Relaxed surfaces of KCuNi2O6 (Cmcm)

Miller indices refer to the conventional cell with roughly a = 8.5 Å, b = 4.9 Å, c = 12.9 Å. A slab's termination, or an adsorbate's site, needn't be the most stable one. Unless it was free, the lattice is the bulk crystal's, which may come from another functional.

A (001) slab (4 Cu, 4 K, 8 Ni and 24 O atoms, net moment 8 μB), relaxed in r2SCAN:
40
Lattice="4.8778 0 0 -0.0122 8.4557 0 0 0 28.3301" pbc="T T F"
K 1.676 5.553 8.068
O 0.843 1.484 9.985
O 3.28 2.77 9.998
O 0.736 4.238 10.006
O 3.288 5.698 10.004
O 0.838 6.977 10.001
O 3.153 8.446 9.985
Cu 4.869 0.012 10.94
Ni 2.43 1.41 10.951
Ni 4.872 2.816 10.964
Cu 2.437 4.221 11.002
Ni -0.009 5.638 10.992
Ni 2.431 7.055 10.98
O 1.694 0.004 11.934
O 4.028 1.472 11.925
O 1.584 2.744 11.945
O 4.135 4.225 11.963
O 1.575 5.706 11.964
O 4.018 6.994 11.951
K 3.216 2.872 14.164
K 0.771 7.1 14.166
O 4.02 1.478 16.366
O 1.586 2.766 16.379
O 4.127 4.232 16.396
O 1.583 5.7 16.405
O 4.017 6.972 16.385
O 1.69 8.452 16.367
Ni 2.436 1.411 17.338
Ni -0.002 2.827 17.35
Cu -0.008 8.449 17.328
Cu 2.424 4.24 17.39
Ni 4.862 5.637 17.379
Ni 2.427 7.044 17.366
O 3.181 0.01 18.324
O 0.855 1.47 18.327
O 3.283 2.749 18.329
O 0.72 4.218 18.345
O 3.276 5.712 18.345
O 0.835 6.997 18.332
K 4.121 1.325 20.262

A (001) slab with F added as an adsorbate (8 Cu, 1 F, 8 K, 16 Ni and 48 O atoms, net moment 15 μB), relaxed in r2SCAN with the first 42 atoms held:
81
Lattice="4.8656 8.4557 0 -9.7557 0 0 0 0 28.3301" pbc="T T F"
K -3.202 5.553 6.818
K 1.676 5.553 6.818
O -4.035 1.484 8.735
O 0.843 1.484 8.735
O -6.476 2.77 8.748
O -1.598 2.77 8.748
O -1.725 8.446 8.735
O 3.153 8.446 8.735
O -4.142 4.238 8.756
O 0.736 4.238 8.756
O -6.468 5.698 8.754
O -1.59 5.698 8.754
O -4.04 6.977 8.751
O 0.838 6.977 8.751
Cu -4.886 0.012 9.69
Cu -0.008 0.012 9.69
Ni -7.326 1.41 9.701
Ni -2.448 1.41 9.701
Ni -4.884 2.816 9.714
Ni -0.006 2.816 9.714
Ni -4.886 5.638 9.742
Ni -0.009 5.638 9.742
Ni -2.447 7.055 9.73
Ni 2.431 7.055 9.73
Cu -7.319 4.221 9.752
Cu -2.441 4.221 9.752
O -8.062 0.004 10.684
O -3.184 0.004 10.684
O -5.728 1.472 10.675
O -0.85 1.472 10.675
O -8.171 2.744 10.695
O -3.293 2.744 10.695
O -5.621 4.225 10.713
O -0.743 4.225 10.713
O -3.303 5.706 10.714
O 1.575 5.706 10.714
O -0.859 6.994 10.701
O 4.018 6.994 10.701
K -6.54 2.872 12.914
K -1.662 2.872 12.914
K -4.107 7.1 12.916
K 0.771 7.1 12.916
O -8.071 0.01 15.145
O -3.154 0.006 15.068
O -5.733 1.413 15.15
O -0.852 1.491 15.117
O -3.299 2.774 15.113
O 1.589 2.766 15.138
O -5.632 4.221 15.136
O -0.752 4.258 15.137
O -3.287 5.716 15.144
O 1.58 5.705 15.135
O -5.737 6.983 15.128
O -0.845 7.069 15.167
Cu -4.884 0.01 16.091
Cu -0.003 0.01 16.111
Ni -7.335 1.414 16.121
Ni -2.44 1.413 16.065
Ni -4.887 2.825 16.091
Ni -0.008 2.838 16.102
Cu -2.456 4.245 16.131
Cu 2.423 4.244 16.139
Ni -4.895 5.641 16.111
Ni -0.017 5.653 16.113
Ni -2.461 7.063 16.131
Ni 2.431 7.062 16.086
O -1.703 0.02 17.047
O -4.054 1.406 17.018
O 0.822 7.07 17.028
O -6.609 0.024 17.118
O 0.834 1.498 17.083
O -1.608 2.749 17.057
O -6.467 2.755 17.079
O -4.166 4.213 17.066
O 0.71 4.251 17.072
O -1.599 5.719 17.078
O 3.271 5.729 17.068
O -4.047 6.984 17.071
K -5.498 1.43 19.376
K -1.317 1.362 19.392
F -3.411 1.429 20.441

A (001) slab with F added as an adsorbate (8 Cu, 1 F, 8 K, 16 Ni and 48 O atoms, net moment 15 μB), relaxed in r2SCAN with the first 42 atoms held:
81
Lattice="4.8656 8.4557 0 -9.7557 0 0 0 0 28.3301" pbc="T T F"
K -3.202 5.553 6.818
K 1.676 5.553 6.818
O -4.035 1.484 8.735
O 0.843 1.484 8.735
O -6.476 2.77 8.748
O -1.598 2.77 8.748
O -1.725 8.446 8.735
O 3.153 8.446 8.735
O -4.142 4.238 8.756
O 0.736 4.238 8.756
O -6.468 5.698 8.754
O -1.59 5.698 8.754
O -4.04 6.977 8.751
O 0.838 6.977 8.751
Cu -4.886 0.012 9.69
Cu -0.008 0.012 9.69
Ni -7.326 1.41 9.701
Ni -2.448 1.41 9.701
Ni -4.884 2.816 9.714
Ni -0.006 2.816 9.714
Ni -4.886 5.638 9.742
Ni -0.009 5.638 9.742
Ni -2.447 7.055 9.73
Ni 2.431 7.055 9.73
Cu -7.319 4.221 9.752
Cu -2.441 4.221 9.752
O -8.062 0.004 10.684
O -3.184 0.004 10.684
O -5.728 1.472 10.675
O -0.85 1.472 10.675
O -8.171 2.744 10.695
O -3.293 2.744 10.695
O -5.621 4.225 10.713
O -0.743 4.225 10.713
O -3.303 5.706 10.714
O 1.575 5.706 10.714
O -0.859 6.994 10.701
O 4.018 6.994 10.701
K -6.54 2.872 12.914
K -1.662 2.872 12.914
K -4.107 7.1 12.916
K 0.771 7.1 12.916
O -5.73 1.454 15.135
O -0.826 1.472 15.127
O -3.292 2.754 15.125
O -0.742 4.207 15.137
O -3.306 5.679 15.148
O 1.581 5.703 15.098
O -5.723 6.966 15.132
O -0.862 6.96 15.127
O -3.187 8.449 15.139
O 1.701 8.442 15.112
O -8.106 2.796 15.184
O -5.697 4.191 15.179
Ni -7.304 1.389 16.13
Ni -2.429 1.397 16.085
Ni -4.875 2.797 16.116
Ni 0.011 2.808 16.113
Cu -7.318 4.215 16.137
Cu -2.442 4.218 16.135
Ni -4.887 5.618 16.12
Ni -0.001 5.629 16.096
Ni -2.445 7.027 16.115
Ni 2.427 7.032 16.089
Cu -4.88 8.44 16.117
Cu -0.005 8.438 16.094
O 0.802 4.236 17.05
O 3.229 5.645 17.046
O 0.844 6.977 17.048
O -8.907 1.46 17.093
O -4.01 1.459 17.058
O -6.438 2.699 17.124
O -1.571 2.732 17.066
O -4.147 4.206 17.079
O -1.579 5.69 17.072
O -4.041 6.955 17.072
O -1.705 8.439 17.08
O 3.167 8.442 17.06
K -5.417 1.251 19.392
K -1.32 1.313 19.415
F -3.373 1.267 20.535

A (001) slab (8 Cu, 8 K, 16 Ni and 48 O atoms, net moment 16 μB), relaxed in r2SCAN with the first 42 atoms held:
80
Lattice="4.8656 8.4557 0 -9.7557 0 0 0 0 28.3301" pbc="T T F"
K -3.202 5.553 6.818
K 1.676 5.553 6.818
O -4.035 1.484 8.735
O 0.843 1.484 8.735
O -6.476 2.77 8.748
O -1.598 2.77 8.748
O -1.725 8.446 8.735
O 3.153 8.446 8.735
O -4.142 4.238 8.756
O 0.736 4.238 8.756
O -6.468 5.698 8.754
O -1.59 5.698 8.754
O -4.04 6.977 8.751
O 0.838 6.977 8.751
Cu -4.886 0.012 9.69
Cu -0.008 0.012 9.69
Ni -7.326 1.41 9.701
Ni -2.448 1.41 9.701
Ni -4.884 2.816 9.714
Ni -0.006 2.816 9.714
Ni -4.886 5.638 9.742
Ni -0.009 5.638 9.742
Ni -2.447 7.055 9.73
Ni 2.431 7.055 9.73
Cu -7.319 4.221 9.752
Cu -2.441 4.221 9.752
O -8.062 0.004 10.684
O -3.184 0.004 10.684
O -5.728 1.472 10.675
O -0.85 1.472 10.675
O -8.171 2.744 10.695
O -3.293 2.744 10.695
O -5.621 4.225 10.713
O -0.743 4.225 10.713
O -3.303 5.706 10.714
O 1.575 5.706 10.714
O -0.859 6.994 10.701
O 4.018 6.994 10.701
K -6.54 2.872 12.914
K -1.662 2.872 12.914
K -4.107 7.1 12.916
K 0.771 7.1 12.916
O -5.734 1.473 15.115
O -0.856 1.473 15.115
O -3.291 2.762 15.128
O 1.587 2.762 15.13
O -5.626 4.227 15.146
O -0.748 4.228 15.146
O -5.736 6.968 15.134
O -0.858 6.968 15.134
O -3.187 8.449 15.117
O 1.691 8.448 15.116
O -3.292 5.696 15.155
O 1.586 5.695 15.156
Ni -7.317 1.406 16.087
Ni -2.439 1.406 16.086
Ni -4.878 2.823 16.099
Ni 0 2.823 16.1
Cu -2.451 4.236 16.139
Cu 2.427 4.235 16.141
Ni -4.891 5.633 16.129
Ni -0.013 5.633 16.129
Ni -2.449 7.039 16.116
Ni 2.429 7.039 16.116
Cu -4.884 8.445 16.078
Cu -0.006 8.445 16.077
O -6.572 0.005 17.073
O -1.695 0.006 17.072
O -8.9 1.466 17.077
O -4.021 1.466 17.075
O -6.47 2.744 17.079
O -1.594 2.745 17.078
O -4.156 4.214 17.095
O 0.721 4.214 17.096
O -1.6 5.708 17.094
O 3.279 5.709 17.095
O -4.04 6.993 17.082
O 0.837 6.993 17.082
K -5.631 1.318 19.01
K -0.763 1.323 19.014
